Relaxed surfaces of Sr2CaPd3O6 (Fmmm)

Miller indices refer to the conventional cell with roughly a = 8.6 Å, b = 10.8 Å, c = 14.8 Å. A slab's termination, or an adsorbate's site, needn't be the most stable one. Unless it was free, the lattice is the bulk crystal's, which may come from another functional.

A (111) slab (4 Ca, 24 O, 12 Pd and 8 Sr atoms), relaxed in r2SCAN with the first 18 atoms held:
48
Lattice="7.0491 0 0 -2.7222 8.0395 0 0 0 28.3494" pbc="T T F"
Sr 1.92 0.357 12.623
Sr 0.649 4.407 12.558
O -1.543 5.906 12.922
Pd 3.587 6.616 12.988
O 1.642 7.232 13.02
Ca 5.444 1.345 13.089
Pd 4.527 4.138 13.129
O 3.387 2.456 13.153
O 0.453 2.1 13.907
O 3.387 5.188 14.442
Pd -0.687 3.151 15.22
O 0.453 4.832 15.197
O 2.197 0.057 15.329
Ca -1.605 5.944 15.26
Pd 0.252 0.673 15.361
O 5.382 1.383 15.427
Sr 1.92 6.931 15.726
Sr 3.191 2.881 15.791
O 2.673 5.002 8.043
Ca 3.039 0.717 8.849
Pd 1.242 5.99 8.94
O 2.299 7.767 9.047
Pd 2.146 3.449 9.073
O 4.091 2.763 9.17
O 0.221 4.189 9.152
Sr -0.587 1.82 9.708
Sr 5.07 5.171 9.711
O -0.017 6.992 10.273
O 1.814 1.912 10.487
Pd 1.885 7.546 10.996
Pd 3.673 2.525 11.119
O 3.804 8.034 11.546
O 5.567 3.232 11.609
O 5.322 4.057 16.74
O 4.362 7.294 16.803
Pd 0.166 4.764 17.23
Pd -0.768 7.782 17.353
O 2.026 5.377 17.862
O 3.856 0.296 18.076
Sr 5.819 2.118 18.639
Sr 4.427 5.468 18.641
O 3.618 3.1 19.197
O -0.252 4.525 19.18
Pd 1.694 3.839 19.277
O -1.182 7.56 19.302
Pd 2.598 1.299 19.41
Ca 0.801 6.571 19.5
O 1.167 2.287 20.307

A (011) slab (6 Ca, 36 O, 18 Pd and 12 Sr atoms), relaxed in r2SCAN with the first 30 atoms held:
72
Lattice="8.761 0 0 0 9.1299 0 0 0 28.7764" pbc="T T F"
O 1.605 6.174 11.981
O 7.156 6.174 11.981
Sr 4.38 4.188 12.098
Sr 0 4.049 12.281
O 2.775 2.064 12.397
O 5.986 2.064 12.397
O 4.38 7.147 12.752
Ca 4.38 0.424 12.85
Pd 1.392 0.712 13.069
Pd 7.369 0.712 13.069
O 0 8.554 13.821
O 2.775 4.47 14.225
O 5.986 4.47 14.225
Pd 2.904 2.448 14.388
Pd 5.857 2.448 14.388
Sr 2.19 7.013 14.388
Sr 6.571 7.013 14.388
O 2.775 0.427 14.552
O 5.986 0.427 14.552
O 0 5.473 14.955
Pd 1.392 4.185 15.707
Pd 7.369 4.185 15.707
Ca 4.38 4.473 15.926
O 4.38 6.88 16.024
O 2.775 2.833 16.379
O 5.986 2.833 16.379
Sr 0 0.848 16.495
Sr 4.38 0.709 16.679
O 1.605 7.853 16.795
O 7.156 7.853 16.795
O 1.601 5.299 8.017
O 7.16 5.299 8.017
Sr 0 7.975 8.071
Ca 0 3.554 8.296
O 0 1.23 8.508
Pd 3.03 4.048 8.717
Pd 5.731 4.048 8.717
O 4.38 2.877 9.517
O 1.601 7.829 9.838
O 7.16 7.829 9.838
Pd 1.441 5.761 9.945
Pd 7.32 5.761 9.945
Sr 2.083 1.286 10.026
Sr 6.678 1.286 10.026
O 1.458 3.746 10.119
O 7.303 3.746 10.119
O 4.38 8.851 10.651
Pd 2.99 7.527 11.302
Pd 5.771 7.527 11.302
O 0 1.093 11.647
Ca 0 7.786 11.572
O 0 3.804 17.129
Ca 0 6.241 17.204
Pd 2.99 6.5 17.474
Pd 5.771 6.5 17.474
O 4.38 5.176 18.125
O 1.458 1.151 18.657
O 7.303 1.151 18.657
Sr 2.083 3.611 18.75
Sr 6.678 3.611 18.75
Pd 1.441 8.266 18.832
Pd 7.32 8.266 18.832
O 1.601 6.198 18.938
O 7.16 6.198 18.938
O 4.38 2.02 19.259
Pd 3.03 0.849 20.059
Pd 5.731 0.849 20.059
O 0 3.667 20.268
Ca 0 1.342 20.481
Sr 0 6.052 20.706
O 1.601 8.728 20.76
O 7.16 8.728 20.76

A (010) slab (4 Ca, 24 O, 12 Pd and 8 Sr atoms), relaxed in r2SCAN with the first 16 atoms held:
48
Lattice="8.4878 0 0 -3.9664 7.5041 0 0 0 26.4455" pbc="T T F"
O 2.122 0.596 11.814
O -0.465 2.155 11.814
O 4.618 2.332 11.84
O -0.096 5.172 11.84
O 4.987 5.349 11.814
O 2.399 6.909 11.814
Sr 2.261 3.752 13.108
Sr 4.244 0 13.223
Sr -1.983 3.752 13.223
Sr 0 0 13.338
O 6.131 1.42 14.606
O 2.726 1.597 14.631
O 0.138 3.156 14.631
O 4.383 4.348 14.631
O 1.795 5.907 14.631
O -1.61 6.084 14.606
Sr 4.244 0 8.002
Sr 2.261 3.752 8.764
O 2.22 0.648 9.072
O -0.281 2.283 9.085
O 4.563 2.262 9.059
O -0.042 5.243 9.059
O 4.803 5.221 9.085
O 2.301 6.856 9.072
Ca 6.408 1.349 10.336
Ca -1.887 6.155 10.336
Pd 0.804 1.298 10.422
Pd -0.318 3.719 10.445
Pd 4.839 3.785 10.445
Pd 3.717 6.206 10.422
Pd 3.44 1.397 10.511
Pd 1.081 6.107 10.511
Pd -1.179 2.355 15.935
Pd 5.701 5.15 15.935
Pd 2.579 0.033 16
Pd 1.456 2.454 16.023
Pd 3.065 5.05 16.023
Pd 1.943 7.471 16
Ca 4.34 2.403 16.11
Ca 0.181 5.101 16.11
O 2.542 1.469 17.36
O 6.185 1.49 17.386
O 0.04 3.104 17.373
O 4.481 4.4 17.373
O -1.664 6.014 17.386
O 1.98 6.035 17.36
Sr 0 0 17.682
Sr -1.983 3.752 18.444
